Relaxed crystal structures

TiTaSb (I4/mmm), relaxed in LDA:
{"group": "I4/mmm", "cell": {"a": 3.956, "c": 14.17}, "sites": [["Ti", "4e", 0, 0, 0.1587], ["Ta", "4c", 0, 0.5, 0], ["Sb", "4e", 0, 0, 0.3518]]}
